Relaxed structures: amorphous SiO2/HfO2 with an oxide layer of 50% Li and 50% Te

Each slab has the added oxide between SiO2 below and HfO2 above. Learned potentials melted, quenched and relaxed it. DFT then relaxed only its middle, for up to 12 steps.

A slab (Hf24Li4O106Si24Te4), relaxed in r2SCAN:
162
Lattice="10.5 0 0 0 10.5 0 0 0 29" pbc="T T F"
O 7.371 4.934 5.404
O 4.651 5.591 5.376
O 9.384 2.866 5.646
O 2.756 3.813 5.612
O 6.246 7.569 5.591
O 1.428 1.684 5.652
O 9.777 0.232 5.916
Si 6.162 5.963 5.894
O 4.251 1.66 6.078
Si 10.389 1.69 6.22
Si 8.045 3.649 6.233
Si 3.29 5.213 6.195
O 2.093 6.323 6.207
O 6.211 10.37 6.217
Si 2.782 2.344 6.3
O 6.855 2.518 6.256
O 8.3 8.687 6.364
Si 6.706 8.83 6.537
O 0.492 8.458 6.554
Si 5.757 1.38 6.691
Si 9.676 9.382 6.8
Si 1.117 7.121 7.246
O 6.214 5.723 7.499
O 8.59 4.231 7.673
O 3.717 4.89 7.725
O 10.267 6.33 7.732
O 10.495 1.789 7.852
O 2.528 2.356 7.919
O 6.161 8.542 8.034
O 5.701 1.542 8.304
O 9.468 9.701 8.37
O 0.676 4.146 8.536
Si 9.78 4.975 8.498
Si 5.046 5.304 8.531
O 2.06 7.514 8.517
Si 1.121 2.605 8.693
O 3.975 9.191 9.099
O 4.718 6.65 9.339
Si 5.271 8.201 9.332
O 5.496 4.056 9.42
Si 2.494 8.689 9.529
Si 5.662 2.456 9.628
O 1.293 9.778 9.57
Si 10.198 9.458 9.815
O 9.198 5.418 9.927
O 1.132 2.46 10.305
O 10.101 7.898 10.365
O 4.397 1.974 10.518
O 7.017 2.292 10.507
O 5.943 8.222 10.817
Si 10.052 6.387 10.917
O 9.575 10.367 10.973
O 1.044 5.709 11.058
O 2.755 8.208 11.062
Te 1.454 3.958 11.818
Si 4.412 1.358 12.007
O 4.446 10.237 11.952
Si 7.206 2.425 12.12
Te 5.435 6.702 12.18
O 9.28 6.229 12.338
Si 3.415 9.023 12.297
O 10.206 3.789 12.533
O 7.604 3.967 12.541
Si 9.489 0.286 12.565
O 8.348 1.451 12.646
O 2.986 1.697 12.708
O 5.736 1.982 12.745
O 0.412 1.032 12.941
Si 8.979 4.759 13.095
O 4.252 7.902 13.122
O 2.227 9.659 13.158
O 6.837 6.979 13.276
Li 8.45 7.927 13.265
Si 1.891 0.717 13.46
O 2.002 4.777 13.643
O 9.147 9.61 13.565
O 4.819 5.283 13.836
Li 6.727 5.213 14.327
O 8.688 5.083 14.606
O 2.148 1.004 14.991
Te 3.28 5.276 14.951
Li 9.114 9.98 15.495
Te 5.254 9.753 15.745
O 3.595 3.689 15.842
O 6.861 8.82 15.934
O 3.847 8.578 15.97
O 0.189 2.449 16.129
Si 1.121 1.13 16.245
Li 8.933 5.794 16.276
O 0.269 10.261 16.382
O 2.139 1.602 17.485
O 8.872 7.258 17.57
O 8.766 4.568 17.737
O 1.791 7.183 17.663
O 5.257 9.941 17.661
O 8.595 2.048 17.826
O 5.369 2.065 17.758
O 5.375 4.572 17.824
Hf 10.379 3.244 17.94
O 1.73 4.311 17.869
O 5.355 7.378 17.91
O 8.758 9.745 17.876
Hf 3.623 3.274 17.972
Hf 3.486 8.335 18.115
Hf 7.163 8.412 18.094
Hf 0.108 8.63 18.063
O 1.908 9.609 18.113
Hf 6.998 3.216 18.28
Hf 8.776 0.649 19.315
O 0.134 1.763 19.302
Hf 1.76 5.819 19.266
Hf 5.322 5.913 19.337
Hf 8.89 5.923 19.322
Hf 1.889 0.633 19.366
Hf 5.278 0.695 19.359
O 3.549 1.827 19.536
O 0.067 7.084 19.501
O 3.498 6.95 19.576
O 7.175 7.004 19.56
O 7.002 1.796 19.728
O 3.586 4.477 19.695
O 6.979 9.744 19.708
O 7.083 4.51 19.813
O 10.493 4.522 19.759
O 3.716 9.73 19.775
O 0.011 9.782 19.769
O 5.309 0.399 21.445
O 8.818 0.402 21.443
O 1.815 5.649 21.447
O 5.312 5.65 21.447
O 8.815 5.653 21.445
O 1.814 0.401 21.451
O 1.813 3.127 21.641
O 5.31 3.128 21.636
O 8.811 3.13 21.637
O 1.815 8.376 21.639
O 5.311 8.378 21.643
O 8.814 8.382 21.639
Hf 0.062 4.247 21.93
Hf 3.561 4.248 21.932
Hf 7.061 4.247 21.93
Hf 0.066 9.498 21.931
Hf 3.562 9.496 21.936
Hf 7.062 9.495 21.93
Hf 1.812 1.663 23.032
Hf 5.31 1.662 23.026
Hf 8.812 1.661 23.025
Hf 1.813 6.912 23.03
Hf 5.312 6.911 23.031
Hf 8.813 6.914 23.027
O 0.062 0.372 23.402
O 3.563 0.373 23.405
O 7.063 0.372 23.396
O 0.063 5.624 23.399
O 3.562 5.622 23.402
O 7.064 5.623 23.399
O 0.06 2.813 23.456
O 3.562 2.814 23.458
O 7.059 2.812 23.452
O 0.063 8.065 23.456
O 3.561 8.063 23.463
O 7.063 8.063 23.456

A slab (Hf24Li4O106Si24Te4), relaxed in r2SCAN:
162
Lattice="10.5 0 0 0 10.5 0 0 0 29" pbc="T T F"
O 0.847 8.879 5.236
O 0.932 1.259 5.451
O 0.265 6.257 5.563
O 2.784 7.264 5.578
Si 1.23 7.497 6.006
Si 0.783 10.255 6.087
O 1.045 3.868 6.156
O 8.918 4.305 6.225
O 5.348 8.243 6.188
O 4.71 5.647 6.316
Si 4.135 7.156 6.435
Si 10.377 4.962 6.47
Si 1.398 2.364 6.58
O 9.794 10.191 6.683
O 8.168 1.87 6.806
O 2.973 2.084 6.882
O 4.761 0.127 6.972
O 6.418 3.913 7.003
O 2.071 10.156 7.105
Si 7.937 3.423 7.18
O 7.31 9.97 7.188
Si 5.804 9.42 7.256
Si 8.584 0.428 7.43
Si 3.33 0.616 7.512
Si 5.347 4.935 7.631
O 1.03 7.616 7.635
O 0.608 2.029 7.961
O 10.328 5.417 8.032
O 3.703 7.353 7.994
O 4.253 4.157 8.541
O 5.888 6.121 8.653
O 8.192 3.64 8.753
Si 0.256 6.779 8.8
O 5.713 8.797 8.76
O 9.165 0.664 8.952
O 3.46 0.611 9.119
Si 4.938 7.411 9.05
Si 10.482 1.538 9.368
O 1.521 6.477 9.808
O 9.616 7.387 9.785
Si 3.935 3.755 10.104
O 1.051 0.69 10.202
O 10.139 2.852 10.253
Si 8.746 3.666 10.268
Si 2.648 0.963 10.468
O 2.873 2.599 10.465
O 4.141 7.419 10.451
O 5.394 3.407 10.673
O 8.883 5.16 10.833
Si 2.785 6.509 10.788
O 3.349 5.024 10.93
Si 9.162 6.695 11.223
O 7.824 2.885 11.327
O 3.132 0.07 11.665
Li 3.876 8.904 11.728
Si 6.304 2.741 11.81
O 7.831 7.414 11.817
O 5.972 1.167 11.908
O 2.393 7.281 12.155
O 10.336 6.684 12.34
O 5.725 8.966 12.514
Si 6.663 7.652 12.945
Si 5.864 0.068 13.102
O 5.801 6.27 13.077
O 6.061 3.533 13.219
Si 1.165 7.029 13.223
Li 2.981 0.51 13.414
O 7.356 0.078 13.79
O 2.647 2.26 13.795
O 4.71 0.443 14.108
Si 5.81 4.946 14.074
O 0.942 8.369 14.071
Te 1.079 3.082 14.216
O 1.69 5.826 14.184
Li 4.404 2.41 14.354
O 7.291 8.053 14.387
O 4.405 4.568 14.8
O 0.276 1.512 15.002
Si 7.615 9.53 15.013
O 7.005 5.168 15.118
O 9.461 3.633 15.298
O 9.144 9.63 15.477
Hf 2.932 5.558 15.796
O 4.429 7.034 15.761
O 1.706 3.739 15.923
Hf 0.157 8.41 15.93
Te 9.045 1.906 15.974
O 9.62 6.761 15.953
Te 3.496 8.677 15.972
O 6.618 9.973 16.207
Hf 8.561 5.168 16.335
O 2.081 7.43 16.403
O 1.711 9.825 16.591
O 7.733 3.066 17.011
O 10.155 1.821 17.688
O 4.333 9.015 17.714
O 10.076 4.722 17.819
O 2.489 5.166 17.771
O 2.284 1.812 18.041
O 5.201 1.762 18.041
O 5.036 5.057 18.021
O 10.186 9.023 17.97
Hf 1.303 3.617 18.11
Hf 6.126 10.335 18.084
O 7.606 5.475 18.162
Hf 1.123 0.169 18.267
Li 6.159 6.753 18.292
Hf 6.296 3.585 18.375
O 7.188 8.438 18.414
O 7.771 0.661 18.787
Te 8.825 8.782 19.34
Hf 3.759 1.766 19.532
Hf 9.069 5.075 19.505
Hf 3.699 5.351 19.506
Hf 9.1 1.842 19.613
O 2.534 7.043 19.645
O 2.585 10.321 19.57
O 2.631 3.57 19.727
Hf 3.707 8.562 19.684
O 7.821 3.442 19.773
O 9.55 7.037 19.769
O 10.418 0.306 19.999
O 10.454 3.48 19.967
O 5.102 7.019 20.013
O 5.141 10.414 19.975
O 5.125 3.411 20.07
O 3.964 1.757 21.689
O 9.211 1.755 21.685
O 3.959 5.249 21.691
O 9.209 5.249 21.693
O 3.963 8.748 21.692
O 9.211 8.746 21.691
O 1.237 1.751 21.886
O 6.488 1.75 21.881
O 6.486 5.249 21.888
O 1.234 5.25 21.894
O 1.237 8.748 21.889
O 6.487 8.749 21.886
Hf 0.125 0 22.172
Hf 5.375 0 22.175
Hf 0.122 3.5 22.178
Hf 5.371 3.499 22.174
Hf 0.122 6.999 22.181
Hf 5.372 6.997 22.175
Hf 2.709 1.75 23.273
Hf 7.959 1.75 23.27
Hf 2.708 5.248 23.278
Hf 7.957 5.248 23.276
Hf 2.708 8.748 23.276
Hf 7.957 8.748 23.274
O 4.002 0.002 23.645
O 9.251 0.002 23.64
O 4 3.499 23.647
O 9.251 3.498 23.649
O 3.999 6.999 23.646
O 1.562 0.001 23.699
O 6.812 0.001 23.699
O 1.559 3.498 23.705
O 6.809 3.498 23.699
O 1.559 7.001 23.709
O 6.809 7 23.701
O 9.249 6.999 23.651
